Relaxed crystal structures

KTlO2 (R-3m), relaxed in rev-vdW-DF2:
{"group": "R-3m", "cell": {"a": 3.475, "c": 18.259}, "sites": [["K", "3a", 0, 0, 0], ["Tl", "3b", 0, 0, 0.5], ["O", "6c", 0, 0, 0.2331]]}

KTl2OsO6 (C2/m), relaxed in rev-vdW-DF2:
{"group": "C2/m", "cell": {"a": 5.772, "b": 10.449, "c": 6.448, "beta": 105.93}, "sites": [["Os", "2a", 0, 0, 0], ["Tl", "4g", 0, 0.3276, 0], ["K", "2d", 0, 0.5, 0.5], ["O", "4i", 0.7749, 0, 0.1676], ["O", "8j", 0.1865, 0.1312, 0.1754]]}

KTl2SbO6 (C2/m), relaxed in rev-vdW-DF2:
{"group": "C2/m", "cell": {"a": 5.705, "b": 10.015, "c": 6.662, "beta": 104.56}, "sites": [["Sb", "2a", 0, 0, 0], ["Tl", "4g", 0, 0.3317, 0], ["K", "2d", 0, 0.5, 0.5], ["O", "4i", 0.7491, 0, 0.1723], ["O", "8j", 0.2014, 0.1473, 0.1727]]}

TlPtO3 (C2/m), relaxed in rev-vdW-DF2:
{"group": "C2/m", "cell": {"a": 5.613, "b": 9.639, "c": 6.748, "beta": 107.02}, "sites": [["Tl", "2a", 0, 0, 0], ["Pt", "4g", 0, 0.3327, 0], ["Tl", "2d", 0, 0.5, 0.5], ["O", "4i", 0.6918, 0, 0.1589], ["O", "8j", 0.2401, 0.1814, 0.1594]]}

Tl2Cu3O4 (I4/mmm), relaxed in rev-vdW-DF2:
{"group": "I4/mmm", "cell": {"a": 5.538, "c": 10.078}, "sites": [["Cu", "2a", 0, 0, 0], ["Cu", "4c", 0, 0.5, 0], ["O", "8h", 0.2412, 0.2412, 0], ["Tl", "4e", 0, 0, 0.319]]}

Tl2Pt3O4 (I4/mmm), relaxed in rev-vdW-DF2:
{"group": "I4/mmm", "cell": {"a": 5.94, "c": 9.808}, "sites": [["Pt", "2a", 0, 0, 0], ["Pt", "4c", 0, 0.5, 0], ["O", "8h", 0.2378, 0.2378, 0], ["Tl", "4e", 0, 0, 0.3091]]}

PtO (P42/mmc), relaxed in rev-vdW-DF2:
{"group": "P4_2/mmc", "cell": {"a": 3.125, "c": 5.332}, "sites": [["Pt", "2c", 0, 0.5, 0], ["O", "2e", 0, 0, 0.25]]}

Tl2Cu3O4 (I4/mmm), relaxed in r2SCAN:
{"group": "I4/mmm", "cell": {"a": 5.469, "c": 10.263}, "sites": [["Cu", "2a", 0, 0, 0], ["Cu", "4c", 0, 0.5, 0], ["O", "8h", 0.2461, 0.2461, 0], ["Tl", "4e", 0, 0, 0.3245]]}
